Relaxed point defects in Fe12CN2 (C2/c)

Each is one defect in a periodic cell, named by the atoms that it adds and removes. Nearby atoms may have rearranged, and its site needn't be the most stable one. Unless it was free, the lattice is the bulk crystal's, which may come from another functional.

One interstitial H atom (C6Fe72HN12, net moment 183 μB), relaxed in r2SCAN with the lattice free:
91
Lattice="-0.0059 -8.402 0.0014 6.5874 -12.5983 0.0198 3.4914 -0.0006 17.3976" pbc="T T T"
Fe 3.443 -11.206 0.949
Fe 1.247 -7.007 0.943
Fe 5.64 -15.406 0.957
Fe 5.509 -12.581 1.039
Fe 3.313 -8.381 1.032
Fe 1.117 -4.183 1.025
Fe 5.519 -18.2 1.086
Fe 3.322 -14.001 1.079
Fe 1.126 -9.801 1.073
N 6.374 -19.599 2.139
N 4.178 -15.399 2.132
N 1.982 -11.201 2.124
Fe 7.186 -12.641 3.118
Fe 4.99 -8.441 3.111
Fe 2.794 -4.242 3.104
Fe 2.915 -9.842 3.246
Fe 0.719 -5.643 3.24
Fe 5.11 -14.041 3.255
Fe 7.195 -15.454 3.401
Fe 4.999 -11.253 3.397
Fe 2.805 -7.054 3.39
C 1.995 -8.534 4.349
C 6.384 -16.933 4.361
C 4.188 -12.733 4.356
Fe 5.573 -15.454 5.321
Fe 3.375 -11.255 5.316
Fe 1.182 -7.056 5.307
Fe 7.662 -14.04 5.463
Fe 5.465 -9.84 5.457
Fe 3.27 -5.64 5.455
Fe 5.588 -12.642 5.604
Fe 3.393 -8.444 5.601
Fe 1.196 -4.24 5.589
N 6.394 -11.195 6.582
N 4.2 -6.997 6.579
N 1.999 -2.797 6.572
Fe 7.244 -18.196 7.634
Fe 5.049 -13.998 7.638
Fe 2.85 -9.8 7.628
Fe 7.266 -12.58 7.678
Fe 5.066 -8.381 7.686
Fe 2.869 -4.177 7.673
Fe 7.128 -15.405 7.773
Fe 4.928 -11.204 7.759
Fe 2.74 -7 7.756
Fe 3.017 -5.575 9.645
Fe 7.255 -16.817 9.74
Fe 7.39 -13.981 9.663
Fe 5.067 -12.617 9.724
Fe 5.189 -9.787 9.658
Fe 2.875 -8.415 9.717
Fe 7.355 -11.191 9.751
Fe 5.086 -6.994 9.78
Fe 2.88 -2.794 9.778
N 8.149 -18.181 10.844
N 5.922 -14.002 10.84
H 5.909 -11.252 10.827
N 3.705 -9.782 10.836
Fe 8.907 -16.748 11.832
Fe 6.715 -12.54 11.815
Fe 4.523 -8.348 11.806
Fe 6.84 -15.353 11.966
Fe 4.566 -11.135 12.011
Fe 2.459 -6.953 11.962
Fe 8.916 -13.935 12.106
Fe 6.738 -9.744 12.086
Fe 4.54 -5.536 12.096
C 8.113 -12.459 13.065
C 5.925 -8.271 13.053
C 3.71 -4.073 13.072
Fe 7.306 -13.943 14.02
Fe 5.115 -9.742 14.02
Fe 2.919 -5.55 14.022
Fe 9.382 -15.35 14.183
Fe 7.195 -11.154 14.166
Fe 5.002 -6.956 14.153
Fe 7.323 -16.759 14.299
Fe 5.125 -12.553 14.303
Fe 2.925 -8.354 14.295
N 8.126 -9.797 15.288
N 5.931 -5.595 15.278
N 3.737 -1.394 15.272
Fe 8.981 -11.196 16.341
Fe 6.787 -6.997 16.33
Fe 4.592 -2.796 16.326
Fe 8.992 -16.815 16.386
Fe 6.796 -12.617 16.38
Fe 4.601 -8.415 16.372
Fe 8.861 -13.989 16.468
Fe 6.665 -9.789 16.461
Fe 4.47 -5.591 16.453
